Relaxed structures from a DFT study of HCl adsorbed on TiN(111), with a full layer of O in the places of the next N, and H on one O in three

They can include metastable forms and reference structures, such as a clean host or a free molecule. Learned potentials proposed many of the starting structures, and made any amorphous part.

A slab (ClH5N36O24Ti48), relaxed in r2SCAN+rVV10 with the first 48 atoms held:
114
Lattice="10.3475 0 0 -5.1737 8.9612 0 0 0 27" pbc="T T F"
O 1.725 0 5
O 6.898 0 5
O -0.862 1.494 5
O 4.311 1.494 5
O 1.725 2.987 5
O 6.898 2.987 5
O -0.862 4.481 5
O 4.311 4.481 5
O -3.449 5.974 5
O 1.725 5.974 5
O -0.862 7.468 5
O 4.311 7.468 5
Ti 3.449 0 5.95
Ti 8.623 0 5.95
Ti 0.862 1.494 5.95
Ti 6.036 1.494 5.95
Ti -1.725 2.987 5.95
Ti 3.449 2.987 5.95
Ti 0.862 4.481 5.95
Ti 6.036 4.481 5.95
Ti -1.725 5.974 5.95
Ti 3.449 5.974 5.95
Ti -4.311 7.468 5.95
Ti 0.862 7.468 5.95
N 0 0 7.17
N 5.174 0 7.17
N 2.587 1.494 7.17
N 7.761 1.494 7.17
N 0 2.987 7.17
N 5.174 2.987 7.17
N -2.587 4.481 7.17
N 2.587 4.481 7.17
N 0 5.974 7.17
N 5.174 5.974 7.17
N -2.587 7.468 7.17
N 2.587 7.468 7.17
Ti 1.725 0 8.389
Ti 6.898 0 8.389
Ti -0.862 1.494 8.389
Ti 4.311 1.494 8.389
Ti 1.725 2.987 8.389
Ti 6.898 2.987 8.389
Ti -0.862 4.481 8.389
Ti 4.311 4.481 8.389
Ti -3.449 5.974 8.389
Ti 1.725 5.974 8.389
Ti -0.862 7.468 8.389
Ti 4.311 7.468 8.389
N 3.451 0.001 9.613
N 0.862 1.49 9.618
N 6.035 1.502 9.617
N -1.724 2.988 9.617
N 3.456 2.989 9.615
N 0.859 4.475 9.612
N 6.035 4.484 9.614
N -1.723 5.978 9.614
N 3.447 5.977 9.616
N -4.309 7.474 9.617
N 0.863 7.468 9.617
N 3.448 8.959 9.617
Ti 5.185 0.006 10.842
Ti 10.334 0.005 10.834
Ti 2.588 1.5 10.84
Ti 5.18 3 10.833
Ti -2.587 4.489 10.847
Ti 2.575 4.48 10.847
Ti 0.01 5.97 10.819
Ti 5.173 5.99 10.849
Ti 7.765 1.489 10.853
Ti 0.007 2.974 10.85
Ti -2.582 7.469 10.857
Ti 2.581 7.476 10.856
N 1.727 2.986 12.04
N -3.447 5.972 12.046
N 1.724 0.003 12.074
N -0.859 1.502 12.077
N 4.308 1.489 12.078
N 6.884 2.984 12.074
N -0.865 4.486 12.067
N 4.322 4.465 12.068
N 1.731 5.989 12.064
N -0.871 7.469 12.067
N 4.312 7.475 12.084
N 1.724 8.954 12.058
Ti 8.599 0.05 13.22
Ti 0.915 1.523 13.227
Ti 0.904 4.488 13.199
Ti 0.81 7.488 13.227
Ti 6.072 1.428 13.256
Ti 3.372 2.988 13.258
Ti 8.566 2.98 13.279
Ti 6.081 4.544 13.267
Ti 3.484 5.905 13.253
Ti -1.779 5.97 13.282
Ti 6.065 7.396 13.259
Ti 3.449 0.008 13.356
O 2.584 4.484 14.242
O 2.594 1.486 14.269
O 7.76 1.491 14.269
O -2.577 4.471 14.258
O 5.16 5.975 14.265
O -2.584 7.481 14.255
O -0.01 8.96 14.263
O 0.012 0.002 14.394
O -0.003 3 14.361
O 5.172 2.987 14.386
O -0.008 5.961 14.35
O 2.576 7.457 14.397
H 0.025 3.359 15.344
H 0.062 0.039 15.355
H 5.164 2.986 15.35
H 0.006 5.606 15.351
H 2.517 7.413 15.358
Cl 0.086 4.525 16.757

A slab (ClH5N36O24Ti48), relaxed in rev-vdW-DF2 with the first 48 atoms held:
114
Lattice="10.362 0 0 -5.181 8.9737 0 0 0 27.0378" pbc="T T F"
O 1.727 0 5.007
O 6.908 0 5.007
O -0.863 1.496 5.007
O 4.317 1.496 5.007
O 1.727 2.991 5.007
O 6.908 2.991 5.007
O -0.863 4.487 5.007
O 4.317 4.487 5.007
O -3.454 5.982 5.007
O 1.727 5.982 5.007
O -0.863 7.479 5.007
O 4.317 7.479 5.007
Ti 3.454 0 5.958
Ti 8.635 0 5.958
Ti 0.863 1.496 5.958
Ti 6.045 1.496 5.958
Ti -1.727 2.991 5.958
Ti 3.454 2.991 5.958
Ti 0.863 4.487 5.958
Ti 6.045 4.487 5.958
Ti -1.727 5.982 5.958
Ti 3.454 5.982 5.958
Ti -4.317 7.479 5.958
Ti 0.863 7.479 5.958
N 0 0 7.18
N 5.181 0 7.18
N 2.591 1.496 7.18
N 7.772 1.496 7.18
N 0 2.991 7.18
N 5.181 2.991 7.18
N -2.591 4.487 7.18
N 2.591 4.487 7.18
N 0 5.982 7.18
N 5.181 5.982 7.18
N -2.591 7.479 7.18
N 2.591 7.479 7.18
Ti 1.727 0 8.401
Ti 6.908 0 8.401
Ti -0.863 1.496 8.401
Ti 4.317 1.496 8.401
Ti 1.727 2.991 8.401
Ti 6.908 2.991 8.401
Ti -0.863 4.487 8.401
Ti 4.317 4.487 8.401
Ti -3.454 5.982 8.401
Ti 1.727 5.982 8.401
Ti -0.863 7.479 8.401
Ti 4.317 7.479 8.401
N 0.863 1.5 9.628
N 6.044 1.5 9.63
N -1.723 2.992 9.629
N 3.459 2.992 9.629
N 0.861 4.485 9.626
N 6.043 4.482 9.628
N -1.729 5.986 9.63
N 3.452 5.987 9.629
N -4.313 7.477 9.628
N 0.867 7.479 9.63
N -1.729 8.97 9.626
N 3.452 8.971 9.627
Ti 2.593 1.494 10.849
Ti 0.003 0 10.852
Ti 5.178 0.002 10.856
Ti 7.773 1.495 10.857
Ti 0.001 2.994 10.87
Ti 5.179 2.992 10.871
Ti -2.59 4.486 10.854
Ti 2.591 4.486 10.851
Ti 0 5.982 10.856
Ti 5.182 5.981 10.852
Ti -2.59 7.482 10.873
Ti 2.591 7.481 10.868
N -0.867 1.506 12.078
N 4.323 1.503 12.083
N 1.716 2.995 12.077
N 6.899 2.992 12.089
N -0.857 4.475 12.089
N 4.327 4.48 12.08
N -3.449 5.991 12.084
N 1.732 5.99 12.085
N -0.875 7.477 12.084
N 4.304 7.479 12.084
N -3.446 8.961 12.08
N 1.733 8.963 12.086
Ti 0.879 1.435 13.232
Ti 3.386 3.002 13.249
Ti 3.495 0.059 13.266
Ti 8.679 0.07 13.28
Ti 6.083 1.429 13.272
Ti 8.565 2.993 13.289
Ti 0.9 4.553 13.286
Ti 6.085 4.556 13.277
Ti -1.689 5.916 13.271
Ti 3.49 5.911 13.27
Ti 0.784 7.482 13.272
Ti 5.965 7.479 13.27
O 5.177 -0.001 14.295
O 2.584 1.499 14.33
O 7.769 1.49 14.295
O 2.589 4.479 14.29
O 7.767 4.486 14.295
O 0 5.981 14.292
O 5.178 5.981 14.292
O -5.179 8.972 14.285
O 0.011 2.982 14.403
O 5.175 2.99 14.411
O -2.594 7.479 14.413
O 2.59 7.475 14.41
H 0.157 2.893 15.376
H 5.155 2.994 15.385
H -2.601 7.48 15.387
H 2.59 7.468 15.384
H 2.197 1.745 15.735
Cl 1.643 2.088 16.965

A slab (ClH5N36O24Ti48), relaxed in vdW-DF2 with the first 48 atoms held:
114
Lattice="10.6041 0 0 -5.3021 9.1834 0 0 0 27.6696" pbc="T T F"
O 1.768 0 5.124
O 7.069 0 5.124
O -0.883 1.531 5.124
O 4.418 1.531 5.124
O 1.768 3.061 5.124
O 7.069 3.061 5.124
O -0.883 4.592 5.124
O 4.418 4.592 5.124
O -3.535 6.122 5.124
O 1.768 6.122 5.124
O -0.883 7.653 5.124
O 4.418 7.653 5.124
Ti 3.534 0 6.098
Ti 8.837 0 6.098
Ti 0.883 1.531 6.098
Ti 6.186 1.531 6.098
Ti -1.768 3.061 6.098
Ti 3.534 3.061 6.098
Ti 0.883 4.592 6.098
Ti 6.186 4.592 6.098
Ti -1.768 6.122 6.098
Ti 3.534 6.122 6.098
Ti -4.418 7.653 6.098
Ti 0.883 7.653 6.098
N 0 0 7.348
N 5.302 0 7.348
N 2.651 1.531 7.348
N 7.953 1.531 7.348
N 0 3.061 7.348
N 5.302 3.061 7.348
N -2.651 4.592 7.348
N 2.651 4.592 7.348
N 0 6.122 7.348
N 5.302 6.122 7.348
N -2.651 7.653 7.348
N 2.651 7.653 7.348
Ti 1.768 0 8.597
Ti 7.069 0 8.597
Ti -0.883 1.531 8.597
Ti 4.418 1.531 8.597
Ti 1.768 3.061 8.597
Ti 7.069 3.061 8.597
Ti -0.883 4.592 8.597
Ti 4.418 4.592 8.597
Ti -3.535 6.122 8.597
Ti 1.768 6.122 8.597
Ti -0.883 7.653 8.597
Ti 4.418 7.653 8.597
N -1.77 9.179 9.85
N 0.882 1.536 9.852
N 6.185 1.535 9.853
N -1.762 3.062 9.852
N 3.54 3.062 9.852
N 0.88 4.589 9.85
N 6.184 4.587 9.851
N -1.769 6.127 9.853
N 3.532 6.127 9.853
N -4.413 7.652 9.852
N 0.888 7.654 9.853
N 3.532 9.179 9.851
Ti 5.3 0.001 11.1
Ti 2.653 1.529 11.094
Ti 7.955 1.53 11.101
Ti 0.002 3.064 11.13
Ti 5.302 3.063 11.13
Ti 2.65 4.59 11.098
Ti 7.953 4.59 11.098
Ti 0 6.122 11.1
Ti 5.302 6.12 11.098
Ti -2.65 7.657 11.132
Ti 2.652 7.657 11.129
Ti -5.3 9.182 11.097
N -0.885 1.538 12.361
N 4.423 1.537 12.364
N 1.758 3.064 12.361
N 7.06 3.062 12.368
N -0.878 4.582 12.368
N 4.425 4.584 12.363
N -3.531 6.13 12.365
N 1.771 6.129 12.366
N -0.894 7.652 12.366
N 4.407 7.653 12.366
N -3.528 9.172 12.363
N 1.773 9.174 12.368
Ti 3.581 0.076 13.582
Ti 8.887 0.082 13.593
Ti 0.915 1.458 13.552
Ti 6.232 1.453 13.583
Ti 3.45 3.067 13.566
Ti 8.75 3.065 13.593
Ti 0.928 4.673 13.597
Ti 6.233 4.673 13.589
Ti -1.722 6.046 13.581
Ti 3.579 6.04 13.581
Ti 0.791 7.657 13.583
Ti 6.092 7.655 13.583
O 5.298 0 14.605
O 2.648 1.53 14.627
O 7.952 1.526 14.605
O 2.648 4.585 14.602
O 7.949 4.591 14.605
O -0.001 6.121 14.604
O 5.3 6.12 14.603
O -5.3 9.181 14.599
O 0.003 3.056 14.719
O 5.298 3.06 14.724
O -2.654 7.653 14.726
O 2.65 7.65 14.724
H 0.065 3.01 15.693
H 5.291 3.063 15.695
H -2.659 7.645 15.697
H 2.65 7.644 15.695
H 2.225 1.789 16.315
Cl 1.7 2.098 17.493
